Relaxed structures from a DFT study of the reaction Ca* + Al(CH3)3(g) → [1 Al in Ca's place, with 1 CH3 adsorbed]* + Ca(CH3)2(g) at a top Ca atom (originally bonded to 5 O) on bare CaO(100)

They can include metastable forms and reference structures, such as a clean host or a free molecule. Learned potentials proposed many of the starting structures, and made any amorphous part.

A slab (AlCCa47H3O48), relaxed in r2SCAN+rVV10 with the first 24 atoms held:
100
Lattice="12.1866 0 0 4.6871 11.2492 0 0 0 27.5" pbc="T T F"
O 0 0.001 6.023
Ca 9.844 0.47 6
O 7.499 0.938 6.024
Ca 5.157 1.407 6
O 2.812 1.876 6.024
Ca 12.656 2.345 6
O 10.311 2.813 6.023
Ca 7.969 3.282 6
O 5.623 3.75 6.023
Ca 3.282 4.218 6.001
O 13.123 4.688 6.023
Ca 10.781 5.157 6.001
O 8.436 5.625 6.024
Ca 6.093 6.094 6
O 3.749 6.563 6.024
Ca 13.593 7.032 6
O 11.249 7.5 6.023
Ca 8.906 7.969 6
O 6.562 8.437 6.024
Ca 4.219 8.906 6.001
O 14.061 9.375 6.024
Ca 11.718 9.844 6
O 9.374 10.313 6.023
Ca 7.031 10.781 6
O 9.84 0.467 8.344
O 5.163 1.417 8.343
O 12.659 2.347 8.344
O 3.279 4.222 8.347
Ca 8.432 5.633 8.319
O 13.58 7.028 8.343
O 4.22 8.905 8.348
O 11.716 9.847 8.347
O 7.032 10.779 8.348
Ca 7.495 0.93 8.359
Ca 2.817 1.872 8.367
Ca 10.323 2.798 8.359
O 7.977 3.308 8.352
Ca 5.616 3.759 8.367
Ca 13.133 4.689 8.36
O 10.752 5.159 8.355
O 6.121 6.088 8.358
Ca 3.748 6.569 8.373
Ca 11.244 7.511 8.367
O 8.9 7.94 8.359
Ca 6.562 8.438 8.378
Ca 14.064 9.37 8.367
Ca 9.369 10.316 8.373
Ca 4.695 11.239 8.367
Ca 9.854 0.444 10.745
Ca 12.675 2.326 10.745
O 10.327 2.791 10.74
Ca 7.968 3.251 10.714
Ca 10.806 5.145 10.719
O 3.704 6.574 10.737
O 9.383 10.359 10.737
O 7.507 0.955 10.768
Ca 5.152 1.437 10.759
O 2.818 1.888 10.764
O 5.641 3.767 10.76
Ca 3.282 4.239 10.761
O 13.105 4.688 10.771
Ca 6.082 6.101 10.811
Ca 13.567 7.046 10.759
O 11.228 7.491 10.76
Ca 8.904 7.982 10.813
O 6.575 8.421 10.768
Ca 4.23 8.892 10.779
O 14.049 9.375 10.764
Ca 11.701 9.851 10.761
Ca 7.041 10.766 10.78
O 4.694 11.242 10.766
O 8.465 5.576 11.178
O 8.111 3.416 13.004
O 10.587 5.085 13.012
Al 8.742 5.151 12.99
O 5.83 6.14 13.012
O 8.97 8.232 13.016
O 9.831 0.471 13.086
Ca 7.501 0.949 13.106
O 5.202 1.508 13.094
Ca 2.82 1.907 13.125
O 12.659 2.359 13.087
Ca 10.389 2.697 13.099
Ca 5.632 3.871 13.141
O 3.22 4.235 13.087
Ca 13.117 4.692 13.107
Ca 3.676 6.602 13.129
O 13.483 7.027 13.094
Ca 11.139 7.543 13.14
O 4.177 8.93 13.098
Ca 14.032 9.382 13.125
O 11.73 9.907 13.087
Ca 9.369 10.398 13.129
O 7.026 10.83 13.097
Ca 4.728 11.19 13.13
Ca 6.652 8.301 13.175
C 8.283 5.774 14.836
H 8.459 6.84 15.012
H 7.25 5.561 15.131
H 8.936 5.23 15.535

A slab (AlCCa47H3O48), relaxed in r2SCAN+rVV10 with the first 24 atoms held:
100
Lattice="12.1866 0 0 4.6871 11.2492 0 0 0 27.5" pbc="T T F"
O 0 0.001 6.023
Ca 9.844 0.47 6
O 7.499 0.938 6.024
Ca 5.157 1.407 6
O 2.812 1.876 6.024
Ca 12.656 2.345 6
O 10.311 2.813 6.023
Ca 7.969 3.282 6
O 5.623 3.75 6.023
Ca 3.282 4.218 6.001
O 13.123 4.688 6.023
Ca 10.781 5.157 6.001
O 8.436 5.625 6.024
Ca 6.093 6.094 6
O 3.749 6.563 6.024
Ca 13.593 7.032 6
O 11.249 7.5 6.023
Ca 8.906 7.969 6
O 6.562 8.437 6.024
Ca 4.219 8.906 6.001
O 14.061 9.375 6.024
Ca 11.718 9.844 6
O 9.374 10.313 6.023
Ca 7.031 10.781 6
O 5.162 1.396 8.338
O 7.977 3.295 8.35
Ca 5.625 3.734 8.349
O 3.293 4.217 8.346
Ca 8.44 5.628 8.348
O 6.089 6.095 8.32
Ca 3.726 6.563 8.347
O 13.592 7.033 8.348
O 8.905 7.964 8.345
Ca 12.178 0.008 8.374
O 9.839 0.471 8.358
Ca 7.509 0.935 8.375
Ca 2.809 1.875 8.368
O 12.654 2.341 8.35
Ca 10.319 2.811 8.372
Ca 13.132 4.679 8.374
O 10.772 5.16 8.36
Ca 11.26 7.497 8.368
Ca 6.554 8.451 8.355
O 4.214 8.906 8.352
Ca 14.059 9.383 8.377
O 11.717 9.847 8.365
Ca 9.38 10.317 8.361
O 7.032 10.78 8.352
Ca 6.003 6.086 10.64
Ca 5.184 1.416 10.746
Ca 7.975 3.29 10.736
O 5.66 3.734 10.737
O 13.172 4.672 10.746
Ca 8.912 7.981 10.705
O 6.554 8.444 10.75
O 12.183 0.001 10.789
Ca 9.826 0.496 10.814
O 7.508 0.962 10.817
O 2.815 1.866 10.764
Ca 12.651 2.348 10.782
O 10.306 2.829 10.777
Ca 3.324 4.184 10.772
Ca 10.812 5.143 10.789
O 8.356 5.703 10.791
O 3.747 6.558 10.762
Ca 13.593 7.013 10.767
O 11.241 7.491 10.771
Ca 4.206 8.923 10.758
O 14.056 9.371 10.791
Ca 11.727 9.833 10.791
O 9.374 10.276 10.789
Ca 7.024 10.788 10.757
Al 8.079 5.759 12.637
O 8.175 4.008 12.918
O 6.289 6.074 12.937
O 5.125 1.325 13.001
O 11.061 5.112 13.033
O 8.782 7.4 12.998
Ca 12.165 0.033 13.148
O 9.822 0.466 13.121
Ca 2.852 1.872 13.122
O 12.708 2.314 13.103
O 3.412 4.202 13.111
Ca 13.224 4.65 13.136
Ca 3.775 6.528 13.099
O 13.67 7.012 13.09
Ca 11.219 7.348 13.146
Ca 6.545 8.427 13.091
O 4.248 8.862 13.097
Ca 14.066 9.328 13.144
O 11.657 9.759 13.137
Ca 9.386 10.384 13.107
O 7.075 10.71 13.1
Ca 10.277 2.99 13.192
Ca 7.468 0.811 13.321
Ca 5.799 3.653 13.295
C 7.143 2.354 15.337
H 8.208 2.485 15.612
H 6.697 3.299 15.706
H 6.764 1.603 16.055
